Relaxed crystal structures

AuTlP (C2/m), relaxed in r2SCAN+rVV10:
{"group": "C2/m", "cell": {"a": 9.471, "b": 6.515, "c": 5.54, "beta": 125.48}, "sites": [["Au", "4e", 0.25, 0.25, 0], ["P", "4i", 0.9712, 0, 0.1659], ["Tl", "4i", 0.6457, 0, 0.39]]}

KAu2P3 (C2/c), relaxed in r2SCAN+rVV10:
{"group": "C2/c", "cell": {"a": 8.14, "b": 8.511, "c": 7.451, "beta": 93.24}, "sites": [["K", "4e", 0, 0.3368, 0.25], ["Au", "8f", 0.2917, 0.122, 0.3562], ["P", "4e", 0, 0.788, 0.25], ["P", "8f", 0.1124, 0.0674, 0.974]]}

KAg2P3 (C2/c), relaxed in r2SCAN+rVV10:
{"group": "C2/c", "cell": {"a": 7.263, "b": 9.95, "c": 7.018, "beta": 93.12}, "sites": [["K", "4e", 0, 0.3392, 0.25], ["Ag", "8f", 0.2891, 0.1173, 0.2961], ["P", "4e", 0, 0.8048, 0.25], ["P", "8f", 0.1239, 0.0591, 0.9711]]}

NaAu2P3 (C2/c), relaxed in r2SCAN+rVV10:
{"group": "C2/c", "cell": {"a": 8.335, "b": 7.976, "c": 7.06, "beta": 96.98}, "sites": [["Na", "4e", 0, 0.3377, 0.25], ["Au", "8f", 0.288, 0.1096, 0.3587], ["P", "4e", 0, 0.7659, 0.25], ["P", "8f", 0.1093, 0.0757, 0.9891]]}

NaAu2AsP2 (C2/c), relaxed in r2SCAN+rVV10:
{"group": "C2/c", "cell": {"a": 8.5, "b": 8.126, "c": 7.108, "beta": 98.59}, "sites": [["Na", "4e", 0, 0.3429, 0.25], ["Au", "8f", 0.2792, 0.1039, 0.3633], ["As", "4e", 0, 0.7559, 0.25], ["P", "8f", 0.1094, 0.0728, 1.0008]]}

KAu2AsP2 (C2/c), relaxed in r2SCAN+rVV10:
{"group": "C2/c", "cell": {"a": 8.278, "b": 8.681, "c": 7.478, "beta": 95.06}, "sites": [["K", "4e", 0, 0.3421, 0.25], ["Au", "8f", 0.282, 0.1139, 0.3595], ["As", "4e", 0, 0.7772, 0.25], ["P", "8f", 0.1124, 0.066, 0.9865]]}

KAgAuP3 (Cc), relaxed in r2SCAN+rVV10:
{"group": "Cc", "cell": {"a": 8.241, "b": 8.632, "c": 7.137, "beta": 95.54}, "sites": [["K", "4a", 0, 0.3543, 0.25], ["Au", "4a", 0.2691, 0.1185, 0.3477], ["Ag", "4a", 0.715, 0.1306, 0.1708], ["P", "4a", -0.021, 0.7822, 0.2464], ["P", "4a", 0.0905, 0.064, 0.9753], ["P", "4a", 0.8682, 0.0692, 0.5148]]}

KAu2SbP2 (C2/c), relaxed in r2SCAN+rVV10:
{"group": "C2/c", "cell": {"a": 8.476, "b": 9.129, "c": 7.446, "beta": 97.88}, "sites": [["K", "4e", 0, 0.3449, 0.25], ["Au", "8f", 0.2678, 0.101, 0.35], ["Sb", "4e", 0, 0.7624, 0.25], ["P", "8f", 0.1132, 0.0609, 1.0026]]}

RbAu2SbP2 (C2/c), relaxed in r2SCAN+rVV10:
{"group": "C2/c", "cell": {"a": 8.371, "b": 9.404, "c": 7.578, "beta": 96.57}, "sites": [["Rb", "4e", 0, 0.3454, 0.25], ["Au", "8f", 0.2682, 0.1039, 0.3459], ["Sb", "4e", 0, 0.7701, 0.25], ["P", "8f", 0.1146, 0.0581, -0.0035]]}

KAu2BiP2 (C2/c), relaxed in r2SCAN+rVV10:
{"group": "C2/c", "cell": {"a": 8.557, "b": 9.355, "c": 7.508, "beta": 99.57}, "sites": [["K", "4e", 0, 0.3445, 0.25], ["Au", "8f", 0.2583, 0.0922, 0.3469], ["Bi", "4e", 0, 0.7535, 0.25], ["P", "8f", 0.1132, 0.059, 0.0106]]}

RuPSe (P21/c), relaxed in PBEsol:
{"group": "P2_1/c", "cell": {"a": 5.889, "b": 5.91, "c": 5.98, "beta": 112.33}, "sites": [["Ru", "4e", 0.2348, -0.01, 0.2082], ["Se", "4e", 0.1655, 0.1244, 0.806], ["P", "4e", 0.3561, 0.6305, 0.1177]]}
